Relaxed point defects in GaIn4Na5Mg10Te20 (I-4)

Each is one defect in a periodic cell, named by the atoms that it adds and removes. Nearby atoms may have rearranged, and its site needn't be the most stable one. Unless it was free, the lattice is the bulk crystal's, which may come from another functional.

One interstitial Te atom (Ga2In8Mg20Na10Te41, charge -1, atomic moments summing to 0.6 μB), relaxed in r2SCAN+rVV10:
81
Lattice="0 0 12.3506 15.0519 0 0 0 15.0519 0" pbc="T T T"
Na 4.492 1.427 0.048
Na 10.492 13.501 0.101
Ga 0.025 0.163 0.165
Te 5.28 6.647 1.422
Te 3.826 11.244 1.484
Te 6.864 2.326 1.649
Te 11.129 3.747 1.57
Te 0.899 5.405 1.634
Te 9.98 8.335 1.593
Te 14.265 9.727 1.574
Te 13.003 14.337 1.552
Te 2.064 0.754 1.677
Te 8.136 12.659 1.736
Mg 4.773 8.982 2.865
Mg 12.065 1.501 2.982
Mg 2.946 13.461 2.982
Mg 7.504 15.05 3.048
Mg 1.468 3.092 3.085
Mg 5.941 4.544 3.114
Mg 10.361 5.994 3.063
Mg 13.59 12.007 3.068
Mg 9.196 10.477 3.204
Mg 0.119 7.622 3.306
Te 12.815 6.29 4.308
Te 2.608 8.362 4.379
Te 5.151 14.439 4.422
Te 9.837 0.633 4.452
Te 14.284 2.197 4.514
Te 0.834 12.544 4.531
Te 3.731 3.706 4.611
Te 8.133 5.435 4.629
Te 6.945 9.535 4.552
Te 11.395 11.323 4.716
Na 6.04 12.025 5.947
In 4.428 1.473 6.136
Na 9.033 2.988 6.125
In 13.56 4.328 6.147
Ga 7.511 7.509 6.117
Te 14.258 8.514 6.131
In 10.53 13.568 6.123
In 1.501 10.328 6.155
Na 0.022 14.874 6.162
Na 2.903 6.093 6.297
Te 9.591 8.212 7.569
Na 12.106 10.019 7.565
Te 6.631 2.158 7.712
Te 5.508 6.837 7.669
Te 3.758 11.233 7.693
Te 8.352 12.814 7.709
Te 2.351 0.667 7.819
Te 11.381 3.759 7.802
Te 12.62 14.406 7.812
Te 0.587 5.004 7.863
Mg 14.964 7.612 8.816
Te 15.02 10.487 8.794
Mg 5.992 4.486 9.136
Mg 10.491 6.053 9.118
Mg 8.857 10.447 9.134
Mg 4.524 9.005 9.174
Mg 7.5 15.019 9.212
Mg 1.466 2.834 9.346
Mg 2.971 13.409 9.28
Mg 12.028 1.571 9.397
Mg 13.413 12.513 9.658
Te 12.745 6.975 10.489
Te 2.3 7.943 10.488
Te 8.314 5.069 10.581
Te 9.699 0.788 10.743
Te 3.761 3.755 10.66
Te 6.701 9.826 10.732
Te 11.159 11.156 10.651
Te 5.308 14.146 10.701
Te 14.316 2.142 10.952
Te 0.701 13.226 11.006
Na 1.453 10.428 11.976
Na 7.706 7.455 12.241
In 8.992 2.984 12.309
Na 13.531 4.727 12.338
In 3.032 5.936 12.256
In 12.125 9.033 12.268
In 6.035 12.014 12.338

One interstitial Ga atom (Ga3In8Mg20Na10Te40, charge +3), relaxed in r2SCAN+rVV10:
81
Lattice="0 0 12.3506 15.0519 0 0 0 15.0519 0" pbc="T T T"
Ga 14.989 0.026 0.007
Na 13.54 4.515 0.001
Na 4.483 1.567 0.134
Na 7.742 7.504 0.29
Na 10.321 13.541 0.295
Te 1.972 0.687 1.525
Te 12.966 14.365 1.515
Te 11.153 3.747 1.601
Te 0.885 5.325 1.603
Te 5.168 6.731 1.626
Te 6.888 2.372 1.662
Te 14.283 9.748 1.694
Te 10.213 8.376 1.786
Te 3.807 11.27 1.765
Te 7.84 12.643 1.786
Ga 1.492 10.502 2.851
Mg 12.03 1.513 3.005
Mg 1.461 2.996 3.044
Mg 13.371 12.116 3.049
Mg 7.441 0.076 3.095
Mg 9.033 10.512 3.15
Mg 3.066 13.738 3.064
Mg 6.04 4.557 3.16
Mg 10.587 5.94 3.183
Mg 14.917 7.346 3.152
Mg 4.718 8.93 3.186
Te 9.814 0.603 4.445
Te 14.216 2.401 4.48
Te 3.769 3.609 4.474
Te 0.834 12.509 4.49
Te 8.235 5.499 4.625
Te 2.162 8.544 4.552
Te 11.215 11.438 4.595
Te 5.199 14.458 4.607
Te 12.798 6.647 4.727
Te 6.923 9.547 4.694
Na 14.99 0.054 6.074
Na 9.016 2.986 6.088
Na 6.004 12.017 6.095
In 4.477 1.564 6.228
Na 2.986 5.886 6.18
Ga 7.557 7.481 6.187
In 10.483 13.607 6.199
In 13.513 4.422 6.258
Na 11.973 9.074 6.254
In 1.517 10.564 6.535
Te 5.449 6.823 7.6
Te 9.539 8.185 7.746
Te 2.285 0.78 7.76
Te 6.657 2.249 7.806
Te 0.631 5.147 7.844
Te 8.325 12.859 7.797
Te 12.681 14.292 7.767
Te 11.361 3.691 7.853
Te 14.344 9.854 7.958
Te 3.725 11.317 7.954
Mg 6.034 4.579 9.219
Mg 10.439 5.952 9.183
Mg 0.044 7.463 9.246
Mg 4.61 8.937 9.2
Mg 8.969 10.525 9.167
Mg 7.524 0.043 9.268
Mg 13.493 12.17 9.34
Mg 2.921 13.651 9.333
Mg 12.027 1.443 9.373
Mg 1.481 2.938 9.352
Te 12.738 6.839 10.608
Te 2.38 8.076 10.632
Te 3.763 3.845 10.69
Te 11.209 11.308 10.73
Te 9.713 0.805 10.812
Te 8.273 5.225 10.758
Te 6.783 9.734 10.771
Te 0.629 13.062 10.832
Te 5.25 14.256 10.75
Te 14.334 2.049 10.854
In 11.86 8.994 12.033
Na 1.539 10.524 11.97
In 6.091 12.026 12.094
In 9.002 3.037 12.321
In 3.056 5.967 12.325

One interstitial Ga atom (Ga3In8Mg20Na10Te40, charge +1), relaxed in r2SCAN+rVV10:
81
Lattice="0 0 12.3506 15.0519 0 0 0 15.0519 0" pbc="T T T"
In 9.029 3.043 0.021
In 6.05 12.039 0.049
Na 4.523 1.54 0.116
Na 7.51 7.497 0.058
Te 12.971 14.436 1.436
Te 2.003 0.667 1.522
Te 0.849 5.271 1.499
Te 14.208 9.749 1.478
Te 9.924 8.32 1.615
Te 6.936 2.323 1.709
Te 11.166 3.815 1.66
Te 5.126 6.717 1.671
Te 3.899 11.292 1.661
Te 8.195 12.691 1.717
Mg 13.522 12.144 2.87
Mg 12.079 1.549 3.007
Mg 1.498 2.998 3.003
Mg 0.031 7.462 2.951
Mg 2.951 13.54 3.004
Mg 4.551 9.014 3.132
Mg 7.535 15.029 3.099
Mg 6.053 4.542 3.16
Mg 10.539 6.091 3.166
Mg 9.066 10.463 3.167
Te 9.908 0.561 4.471
Te 14.262 2.443 4.497
Te 3.774 3.622 4.494
Te 0.75 12.627 4.516
Te 5.162 14.43 4.461
Te 12.873 6.785 4.623
Te 2.181 8.437 4.562
Te 6.858 9.541 4.643
Te 11.375 11.333 4.577
Te 8.229 5.504 4.657
Ga 14.161 9.768 4.719
Na 6.064 12.069 6.038
Na 0.025 0.039 6.081
Na 9.065 2.973 6.057
Na 2.982 5.989 6.128
In 4.501 1.497 6.152
In 13.568 4.54 6.196
Ga 7.458 7.497 6.17
In 10.613 13.538 6.186
In 1.732 10.639 6.288
Na 11.893 8.995 6.616
Te 6.686 2.204 7.726
Te 5.415 6.818 7.659
Te 8.406 12.855 7.748
Te 2.369 0.763 7.79
Te 11.406 3.775 7.78
Te 0.665 5.191 7.839
Te 9.388 8.164 7.809
Te 12.749 14.302 7.79
Te 14.548 9.908 7.869
Te 3.816 11.354 7.916
Mg 7.557 0.026 9.25
Mg 6.052 4.519 9.161
Mg 10.453 5.977 9.205
Mg 4.621 8.997 9.23
Mg 8.96 10.549 9.22
Mg 12.084 1.513 9.294
Mg 1.541 2.96 9.296
Mg 0.051 7.504 9.256
Mg 13.587 12.142 9.322
Mg 3.049 13.638 9.385
Te 12.711 6.919 10.578
Te 11.308 11.174 10.622
Te 9.764 0.905 10.731
Te 3.795 3.853 10.682
Te 8.279 5.155 10.722
Te 2.37 8.148 10.657
Te 14.394 2.062 10.792
Te 6.758 9.89 10.778
Te 0.714 13.033 10.835
Te 5.38 14.231 10.805
Na 13.472 4.531 12.23
Ga -0.001 0.031 12.309
In 3.059 5.998 12.296
In 11.999 9.025 12.253
Na 1.604 10.55 12.252
Na 10.485 13.525 12.319

One interstitial In atom (Ga2In9Mg20Na10Te40, charge +3), relaxed in r2SCAN+rVV10:
81
Lattice="0 0 12.3506 15.0519 0 0 0 15.0519 0" pbc="T T T"
Na 13.527 4.514 0.043
Na 7.517 7.456 0.02
In 12.019 8.977 0.012
Ga 0.043 15.023 0.046
Na 4.538 1.623 0.118
In 9.038 3.016 0.09
In 3.057 6.004 0.06
Te 2.102 0.644 1.538
Te 3.848 11.256 1.504
Te 8.299 12.726 1.532
Te 13.086 14.349 1.595
Te 11.147 3.774 1.742
Te 0.901 5.276 1.668
Te 5.197 6.703 1.72
Te 9.861 8.292 1.652
Te 14.141 9.689 1.675
Te 6.917 2.305 1.772
Mg 12.136 1.508 3.039
Mg 2.925 13.497 3.022
Mg 1.433 2.908 3.054
Mg 15.039 7.475 3.123
Mg 4.459 8.96 3.114
Mg 9.201 10.514 3.14
Mg 13.587 12.03 3.071
Mg 7.653 15.04 3.084
Mg 6.045 4.519 3.226
Mg 10.599 6.097 3.208
Na 6.071 11.963 3.164
Te 9.904 0.622 4.527
Te 3.809 3.414 4.475
Te 14.271 2.328 4.608
Te 8.191 5.65 4.628
Te 2.232 8.344 4.602
Te 0.797 12.719 4.595
Te 12.873 6.693 4.688
Te 11.36 11.323 4.654
Te 5.276 14.278 4.738
Te 6.835 9.684 4.831
Na 9.114 3.125 6.008
Na 3.001 5.83 6.087
In 1.527 10.538 6.111
In 10.601 13.538 6.115
In 13.568 4.48 6.238
Na 14.922 15.021 6.305
In 4.483 1.56 6.397
Ga 7.552 7.438 6.383
In 6.049 12.01 6.426
Na 12.206 9.026 6.463
Te 6.775 2.261 7.745
Te 5.421 6.779 7.687
Te 11.409 3.733 7.837
Te 9.61 8.163 7.758
Te 8.348 12.823 7.829
Te 2.317 0.759 7.883
Te 0.687 5.147 7.861
Te 3.741 11.283 7.86
Te 14.658 9.876 7.98
Te 12.55 14.224 7.952
Mg 7.536 0.118 9.33
Mg 6.07 4.519 9.27
Mg 10.544 5.949 9.276
Mg 0.087 7.439 9.311
Mg 4.569 8.905 9.271
Mg 9.056 10.424 9.266
Mg 12.063 1.527 9.399
Mg 1.489 2.979 9.417
Mg 13.592 12.056 9.351
Mg 3.009 13.623 9.418
Te 3.781 3.902 10.726
Te 12.764 6.878 10.689
Te 6.766 9.831 10.694
Te 11.332 11.101 10.681
Te 9.745 0.856 10.822
Te 8.333 5.119 10.753
Te 2.369 8.148 10.763
Te 5.337 14.279 10.781
Te 14.381 2.017 10.915
Te 0.707 13.001 10.853
In 6.073 12.03 12.205
Na 1.353 10.478 12.299
Na 10.765 13.536 12.292

Te in place of one Na atom (Ga2In8Mg20Na9Te41, charge +1), relaxed in r2SCAN+rVV10:
80
Lattice="0 0 12.3506 15.0519 0 0 0 15.0519 0" pbc="T T T"
Na 4.49 1.582 0.046
In 9.009 3.006 0.031
In 6.031 12.002 0.041
Na 10.535 13.497 0.028
Ga 0.01 15.036 0.004
Te 2.049 0.658 1.535
Te 0.864 5.318 1.538
Te 13.016 14.358 1.502
Te 11.163 3.752 1.638
Te 14.192 9.722 1.557
Te 6.879 2.289 1.707
Te 5.184 6.755 1.658
Te 9.879 8.306 1.662
Te 3.909 11.219 1.669
Te 8.178 12.644 1.696
Mg 12.11 1.507 2.991
Mg 1.459 3 2.993
Mg 15.036 7.498 3.045
Mg 13.555 12.035 2.975
Mg 2.89 13.448 2.953
Mg 7.634 15.006 3.028
Mg 6.044 4.554 3.137
Mg 10.544 6.036 3.137
Mg 4.654 9.003 3.234
Mg 8.956 10.422 3.235
Te 5.109 14.624 4.426
Te 9.887 0.646 4.49
Te 14.272 2.368 4.523
Te 3.724 3.727 4.48
Te 2.224 8.364 4.511
Te 11.299 11.352 4.497
Te 0.736 12.71 4.533
Te 8.234 5.458 4.616
Te 12.853 6.675 4.586
Te 6.836 9.623 4.855
Na 9.077 3.025 6.141
Ga 7.553 7.483 6.125
In 1.425 10.501 6.053
In 10.648 13.539 6.05
Na 14.991 0.016 6.215
In 4.419 1.691 6.22
In 13.545 4.495 6.182
Na 2.981 6.042 6.258
Na 12.086 9.048 6.276
Te 5.718 12.869 6.653
Te 6.671 2.207 7.749
Te 5.526 6.779 7.654
Te 9.591 8.123 7.665
Te 2.343 0.797 7.823
Te 11.43 3.739 7.843
Te 8.504 12.881 7.826
Te 0.619 5.175 7.861
Te 14.486 9.866 7.882
Te 3.509 11.266 7.87
Te 12.636 14.247 7.859
Mg 6.061 4.523 9.213
Mg 10.509 5.986 9.222
Mg 4.643 8.936 9.157
Mg 9.012 10.381 9.167
Mg 7.452 0.023 9.294
Mg 0.018 7.5 9.277
Mg 13.557 12.069 9.341
Mg 12.033 1.479 9.364
Mg 1.489 2.984 9.358
Mg 3.012 13.637 9.372
Te 2.383 8.173 10.624
Te 3.766 3.917 10.69
Te 8.312 5.136 10.727
Te 12.714 6.923 10.667
Te 6.744 9.898 10.688
Te 11.262 11.149 10.651
Te 9.693 0.839 10.764
Te 14.367 2.013 10.847
Te 0.693 13.012 10.832
Te 5.309 14.197 10.836
Na 13.507 4.525 12.273
In 3.06 6.064 12.335
Na 7.538 7.52 12.341
In 11.987 9.036 12.339
Na 1.539 10.514 12.289

Te in place of one Na atom (Ga2In8Mg20Na9Te41, charge +3), relaxed in r2SCAN+rVV10:
80
Lattice="0 0 12.3506 15.0519 0 0 0 15.0519 0" pbc="T T T"
Na 4.526 1.58 0.003
In 9.005 3 0.039
In 6.029 12.021 0.023
Na 10.559 13.514 0.072
Te 2.074 0.674 1.478
Te 13.041 14.37 1.497
Te 0.878 5.297 1.579
Te 9.862 8.322 1.618
Te 14.167 9.718 1.581
Te 6.869 2.327 1.715
Te 11.142 3.781 1.651
Te 5.175 6.751 1.66
Te 3.89 11.299 1.665
Te 8.155 12.706 1.696
Mg 7.605 0.008 3.044
Mg 12.139 1.533 2.962
Mg 1.427 2.949 2.989
Mg 15 7.48 3.033
Mg 13.573 12.056 2.959
Mg 2.893 13.527 2.973
Mg 10.592 6.094 3.129
Mg 4.447 8.996 3.1
Mg 9.132 10.529 3.112
Mg 6.003 4.556 3.155
Te 3.776 3.483 4.448
Te 9.885 0.692 4.451
Te 14.265 2.347 4.548
Te 2.194 8.298 4.545
Te 0.737 12.764 4.536
Te 5.175 14.474 4.55
Te 8.171 5.684 4.556
Te 12.851 6.699 4.625
Te 11.359 11.336 4.557
Te 6.867 9.524 4.707
Na 9.062 3.153 6
In 1.41 10.514 5.958
In 10.651 13.589 5.964
Na 2.999 5.853 6.14
In 13.545 4.489 6.182
Te 6.02 12.033 6.154
Na 14.903 0.006 6.284
In 4.452 1.594 6.348
Ga 7.564 7.442 6.37
Na 12.208 9.054 6.376
Te 6.74 2.257 7.73
Te 5.442 6.788 7.686
Te 9.627 8.18 7.727
Te 3.622 11.256 7.75
Te 8.425 12.852 7.738
Te 11.387 3.753 7.794
Te 0.637 5.174 7.832
Te 2.299 0.791 7.855
Te 14.639 9.917 7.949
Te 12.503 14.245 7.905
Mg 4.595 8.926 9.248
Mg 7.48 0.103 9.311
Mg 6.058 4.519 9.257
Mg 10.534 5.962 9.251
Mg 0.05 7.47 9.274
Mg 9.024 10.412 9.259
Mg 13.551 12.092 9.331
Mg 12.007 1.542 9.361
Mg 1.468 3.012 9.379
Mg 2.99 13.651 9.379
Te 3.757 3.932 10.693
Te 8.323 5.127 10.725
Te 12.736 6.932 10.654
Te 2.348 8.198 10.69
Te 6.732 9.9 10.705
Te 11.279 11.181 10.67
Te 9.71 0.821 10.789
Te 14.351 2.016 10.838
Te 0.692 12.995 10.812
Te 5.325 14.188 10.76
Na 13.518 4.533 12.293
In 3.041 6.059 12.348
Na 7.52 7.494 12.318
In 11.997 9.039 12.321
Na 1.499 10.537 12.342
Ga 0.023 15.037 12.332

Te in place of one Na atom (Ga2In8Mg20Na9Te41, charge -1), relaxed in r2SCAN+rVV10:
80
Lattice="0 0 12.3506 15.0519 0 0 0 15.0519 0" pbc="T T T"
Ga 0.032 0.045 0.05
In 8.97 2.942 0.008
In 5.983 11.95 0.002
Na 4.523 1.525 0.051
Na 7.432 7.601 0.094
Na 10.486 13.575 0.067
Te 0.903 5.402 1.532
Te 14.257 9.795 1.455
Te 13.001 14.429 1.491
Te 2.065 0.692 1.59
Te 11.156 3.714 1.574
Te 9.939 8.354 1.628
Te 6.871 2.313 1.734
Te 3.878 11.276 1.71
Te 8.102 12.736 1.681
Te 5.065 6.961 1.844
Mg 13.646 12.109 2.924
Mg 12.095 1.534 3.041
Mg 1.512 3.077 2.981
Mg 14.984 7.569 3.008
Mg 6.029 4.644 3.095
Mg 10.522 6.001 3.059
Mg 9.247 10.639 3.115
Mg 3.107 13.57 3.115
Mg 7.433 15.012 3.208
Mg 4.448 9.269 3.643
Te 7.227 9.212 4.442
Te 9.884 0.598 4.458
Te 14.301 2.42 4.512
Te 3.797 3.667 4.478
Te 12.813 6.645 4.516
Te 11.454 11.488 4.532
Te 0.793 12.744 4.488
Te 8.324 5.27 4.623
Te 1.991 8.392 4.679
Te 5.238 14.286 4.757
In 4.531 1.526 6.111
Na 11.934 9.001 6.128
Na 0.022 0.032 6.17
Na 9.113 2.869 6.234
In 13.571 4.532 6.191
Na 3.038 6.007 6.206
Ga 7.701 7.281 6.176
In 1.209 10.591 6.203
Te 5.284 10.563 6.182
In 10.574 13.576 6.206
Te 8.278 12.758 7.489
Te 5.607 6.675 7.616
Te 2.342 0.994 7.792
Te 6.669 2.155 7.807
Te 9.595 8.143 7.77
Te 12.711 14.322 7.845
Te 11.462 3.776 7.871
Te 0.631 5.28 7.855
Te 14.174 9.877 7.904
Te 3.111 11.42 8.077
Mg 4.773 9.148 8.69
Mg 8.955 10.583 9.098
Mg 7.536 14.889 9.132
Mg 6.116 4.47 9.248
Mg 10.534 6 9.299
Mg 0.07 7.627 9.288
Mg 12.112 1.511 9.39
Mg 1.55 3.125 9.384
Mg 13.518 12.149 9.396
Mg 2.96 13.875 9.368
Te 2.556 8.18 10.454
Te 6.715 9.886 10.617
Te 9.704 0.838 10.668
Te 12.783 6.918 10.69
Te 11.208 11.22 10.687
Te 3.826 3.954 10.782
Te 8.317 5.18 10.817
Te 5.357 14.186 10.767
Te 14.435 2.088 10.87
Te 0.699 13.088 10.866
Na 1.681 10.505 12.143
Na 13.544 4.546 12.34
In 3.124 6.19 12.337
In 12.024 9.073 12.28

Te in place of one Na atom (Ga2In8Mg20Na9Te41, charge -3), loosely relaxed in r2SCAN+rVV10:
80
Lattice="0 0 12.3506 15.0519 0 0 0 15.0519 0" pbc="T T T"
In 3 5.991 0.019
In 12.045 8.958 0.189
Na 4.52 1.525 0.497
Te 12.899 14.253 1.441
Te 1.805 0.58 1.486
Te 11.25 3.682 1.646
Te 14.345 9.645 1.616
Te 3.912 11.142 1.619
Te 7.129 2.463 1.699
Te 0.893 5.193 1.683
Te 5.192 6.777 1.675
Te 9.76 8.273 1.69
Te 8.105 12.622 1.738
Mg 2.942 13.419 2.931
Mg 12.088 1.387 3.026
Mg 13.645 12.009 2.974
Mg 1.588 2.908 3.14
Mg 10.465 5.947 3.123
Mg 0.076 7.41 3.14
Mg 7.498 15.031 3.053
Mg 5.933 4.563 3.211
Mg 4.56 8.979 3.298
Mg 8.911 10.452 3.317
Te 4.808 0.285 3.561
Te 11.318 11.362 4.43
Te 9.847 0.518 4.532
Te 12.842 6.533 4.523
Te 14.276 2.265 4.554
Te 0.817 12.617 4.571
Te 3.662 3.933 4.744
Te 8.171 5.5 4.68
Te 2.218 8.308 4.683
Te 6.769 9.62 5.055
Na 12.047 8.967 6.043
In 4.442 1.496 6.128
Na 9.007 2.969 6.076
In 13.558 4.395 6.211
In 10.609 13.43 6.174
Na 0.049 14.987 6.241
In 1.48 10.49 6.296
Ga 7.524 7.399 6.384
Na 3.096 6.236 6.717
Te 5.204 13.56 6.764
Mg 6.01 11.074 7.573
Te 6.635 2.24 7.727
Te 9.726 8.12 7.703
Te 11.375 3.693 7.802
Te 14.269 9.755 7.836
Te 12.712 14.178 7.842
Te 2.3 0.923 7.867
Te 0.533 5.198 7.944
Te 8.684 12.546 7.958
Te 5.639 6.959 8.056
Te 3.267 10.682 8.362
Mg 6.89 14.67 8.746
Mg 3.323 13.5 8.907
Mg 10.566 5.955 9.239
Mg 11.919 1.379 9.325
Mg 6.041 4.496 9.251
Mg 1.491 3.018 9.441
Mg 0.013 7.55 9.421
Mg 9.268 10.286 9.429
Mg 13.616 11.994 9.379
Te 6.657 10.061 10.387
Te 9.495 0.824 10.541
Te 2.5 7.951 10.548
Te 8.363 5.181 10.726
Te 0.773 13.037 10.702
Te 14.245 1.993 10.762
Te 12.713 6.852 10.818
Te 3.815 3.742 10.86
Te 11.42 11.133 10.93
Te 5.18 14.3 10.957
Na 1.653 10.423 12.009
Na 7.346 7.656 12.103
In 9.149 2.992 12.247
Ga 14.93 14.973 12.231
Na 13.624 4.441 12.344
In 6.025 12.02 12.282
Na 10.333 13.607 12.299

Te in place of one Na atom (Ga2In8Mg20Na9Te41, charge +2, atomic moments summing to 0.6 μB), relaxed in r2SCAN+rVV10:
80
Lattice="0 0 12.3506 15.0519 0 0 0 15.0519 0" pbc="T T T"
Na 4.528 1.542 0.008
In 9.007 3.006 0.049
In 6.026 12.02 0.011
Ga 0.015 15.041 0
Na 10.551 13.503 0.057
Te 2.07 0.67 1.505
Te 13.028 14.371 1.506
Te 0.872 5.307 1.555
Te 14.177 9.717 1.566
Te 6.869 2.309 1.725
Te 11.143 3.776 1.662
Te 5.18 6.774 1.664
Te 9.859 8.332 1.653
Te 3.901 11.265 1.654
Te 8.157 12.685 1.684
Mg 2.861 13.473 2.949
Mg 12.117 1.523 2.985
Mg 1.454 2.981 2.991
Mg 15.011 7.486 3.034
Mg 13.566 12.045 2.961
Mg 7.644 15.038 3.036
Mg 6.013 4.569 3.146
Mg 10.555 6.08 3.142
Mg 4.537 9.021 3.184
Mg 9.038 10.505 3.187
Te 9.895 0.669 4.491
Te 14.272 2.366 4.526
Te 3.749 3.616 4.484
Te 2.191 8.335 4.527
Te 11.334 11.362 4.52
Te 0.726 12.726 4.543
Te 5.137 14.54 4.464
Te 8.182 5.601 4.593
Te 12.85 6.682 4.605
Te 6.833 9.619 4.785
Na 9.06 3.109 6.047
In 1.37 10.489 6.024
In 10.691 13.573 6.031
Na 14.984 0.03 6.232
In 13.541 4.488 6.185
Na 2.977 5.967 6.212
In 4.448 1.637 6.285
Ga 7.539 7.509 6.257
Na 12.113 9.05 6.3
Te 5.837 12.505 6.446
Te 6.723 2.219 7.738
Te 5.478 6.786 7.678
Te 9.601 8.154 7.709
Te 11.398 3.739 7.812
Te 3.504 11.234 7.813
Te 8.525 12.87 7.783
Te 2.339 0.788 7.851
Te 0.618 5.168 7.857
Te 14.502 9.87 7.917
Te 12.63 14.264 7.88
Mg 6.06 4.51 9.232
Mg 10.512 5.964 9.238
Mg 4.603 8.931 9.21
Mg 9.027 10.409 9.218
Mg 7.522 0.052 9.297
Mg 0.01 7.479 9.284
Mg 13.552 12.079 9.343
Mg 12.032 1.511 9.362
Mg 1.492 2.997 9.377
Mg 2.975 13.614 9.378
Te 3.771 3.917 10.71
Te 8.31 5.125 10.734
Te 12.708 6.913 10.678
Te 2.352 8.176 10.652
Te 6.735 9.902 10.685
Te 11.27 11.17 10.671
Te 5.329 14.18 10.74
Te 9.723 0.837 10.796
Te 14.368 2.017 10.847
Te 0.685 12.994 10.845
Na 13.506 4.516 12.298
In 3.055 6.067 12.347
Na 7.532 7.515 12.323
In 11.982 9.037 12.336
Na 1.525 10.511 12.319

Te in place of one Na atom (Ga2In8Mg20Na9Te41, charge -2, atomic moments summing to 0.6 μB), relaxed in r2SCAN+rVV10:
80
Lattice="0 0 12.3506 15.0519 0 0 0 15.0519 0" pbc="T T T"
Na 13.579 4.463 0.013
In 12.033 8.968 0.17
Na 4.521 1.528 0.413
Te 12.972 14.276 1.478
Te 1.909 0.606 1.582
Te 11.198 3.676 1.626
Te 0.9 5.279 1.607
Te 5.222 6.81 1.647
Te 14.323 9.662 1.616
Te 3.944 11.186 1.635
Te 7.063 2.411 1.71
Te 9.762 8.271 1.677
Te 8.136 12.635 1.686
Mg 12.124 1.43 3.012
Mg 13.665 12.009 3.007
Mg 2.981 13.429 3.01
Mg 7.621 15.042 3.026
Mg 1.514 2.992 3.07
Mg 10.48 5.95 3.108
Mg 0.078 7.443 3.146
Mg 6.008 4.598 3.16
Mg 4.564 8.993 3.287
Mg 8.942 10.464 3.282
Te 5.004 0.042 3.936
Te 11.333 11.352 4.449
Te 9.911 0.55 4.531
Te 12.846 6.545 4.511
Te 14.285 2.316 4.554
Te 3.653 4 4.596
Te 0.841 12.61 4.616
Te 8.218 5.444 4.695
Te 2.233 8.323 4.694
Te 6.806 9.568 5.007
In 4.34 1.751 6.106
Na 12.067 8.95 6.079
Na 9.017 2.927 6.151
In 13.542 4.431 6.222
In 10.636 13.446 6.157
Na 0.021 15.01 6.213
In 1.485 10.476 6.339
Ga 7.562 7.362 6.365
Na 3.096 6.212 6.687
Te 4.783 13.174 6.729
Mg 6.122 10.899 7.524
Te 6.592 2.118 7.709
Te 9.719 8.134 7.719
Te 2.286 0.954 7.848
Te 11.397 3.698 7.842
Te 0.54 5.22 7.933
Te 14.278 9.779 7.877
Te 8.596 12.578 7.856
Te 12.705 14.2 7.867
Te 5.655 6.903 8.009
Te 3.302 10.691 8.423
Mg 6.606 14.489 8.537
Mg 3.104 13.539 9.089
Mg 6.051 4.441 9.226
Mg 10.549 5.96 9.253
Mg 11.94 1.397 9.389
Mg 1.484 3.056 9.44
Mg 0.011 7.555 9.427
Mg 9.255 10.35 9.4
Mg 13.601 12.023 9.397
Te 6.666 10.036 10.372
Te 9.488 0.829 10.519
Te 2.519 8.018 10.491
Te 8.334 5.145 10.714
Te 14.298 1.999 10.819
Te 3.814 3.774 10.834
Te 12.708 6.864 10.808
Te 0.761 13.025 10.784
Te 11.403 11.162 10.922
Te 5.162 14.283 10.909
Na 7.392 7.653 12.075
Na 1.652 10.401 12.096
In 9.1 2.95 12.238
In 3.048 6.051 12.319
In 6.037 12.011 12.252
Na 10.404 13.667 12.297
Ga 15.012 15.012 12.31

Te in place of one Na atom (Ga2In8Mg20Na9Te41, charge -4, atomic moments summing to 0.5 μB), loosely relaxed in r2SCAN+rVV10:
80
Lattice="0 0 12.3506 15.0519 0 0 0 15.0519 0" pbc="T T T"
In 3.002 5.988 0.036
In 12.032 8.951 0.191
Na 4.523 1.488 0.52
Te 12.873 14.234 1.435
Te 1.785 0.578 1.481
Te 11.254 3.694 1.637
Te 14.353 9.641 1.598
Te 3.907 11.112 1.614
Te 7.13 2.483 1.686
Te 0.88 5.195 1.69
Te 5.2 6.782 1.686
Te 9.736 8.262 1.683
Te 8.12 12.597 1.736
Mg 2.933 13.399 2.895
Mg 12.078 1.385 3.003
Mg 13.637 11.993 2.964
Mg 7.517 15.027 3.001
Mg 1.579 2.891 3.129
Mg 10.46 5.95 3.122
Mg 0.071 7.419 3.144
Mg 5.942 4.562 3.212
Mg 4.554 8.969 3.313
Mg 8.906 10.434 3.326
Te 4.84 0.205 3.46
Te 11.324 11.323 4.41
Te 9.84 0.532 4.494
Te 14.267 2.243 4.518
Te 12.831 6.558 4.509
Te 0.807 12.622 4.561
Te 3.666 3.9 4.699
Te 8.177 5.486 4.693
Te 2.218 8.288 4.704
Te 6.756 9.626 5.063
In 4.475 1.438 6.114
Na 9.004 2.941 6.089
Na 12.053 8.967 6.072
In 13.581 4.397 6.202
In 10.624 13.429 6.156
Na 0.046 14.995 6.242
In 1.487 10.498 6.303
Ga 7.513 7.396 6.393
Na 3.093 6.148 6.689
Te 5.203 13.596 6.77
Mg 6.011 11.096 7.588
Te 9.716 8.126 7.716
Te 6.657 2.277 7.778
Te 11.369 3.693 7.799
Te 2.263 0.951 7.888
Te 14.277 9.762 7.863
Te 8.659 12.54 7.939
Te 12.72 14.19 7.87
Te 0.543 5.201 7.996
Te 5.607 6.956 8.048
Te 3.271 10.738 8.381
Mg 6.912 14.699 8.755
Mg 3.318 13.559 8.906
Mg 10.577 5.953 9.224
Mg 11.918 1.393 9.326
Mg 6.046 4.513 9.272
Mg 0.037 7.561 9.439
Mg 9.27 10.307 9.43
Mg 13.63 12.011 9.393
Mg 1.495 3.02 9.487
Te 6.666 10.046 10.377
Te 9.496 0.827 10.546
Te 2.517 7.967 10.573
Te 8.376 5.214 10.724
Te 0.779 13.05 10.718
Te 14.226 2.006 10.787
Te 12.718 6.861 10.802
Te 3.833 3.737 10.894
Te 11.429 11.139 10.93
Te 5.193 14.297 10.956
Na 1.651 10.442 12.002
Na 7.337 7.665 12.102
In 9.148 3.015 12.235
Ga 14.904 14.975 12.239
Na 13.618 4.464 12.341
In 6.028 12.007 12.282
Na 10.317 13.597 12.287
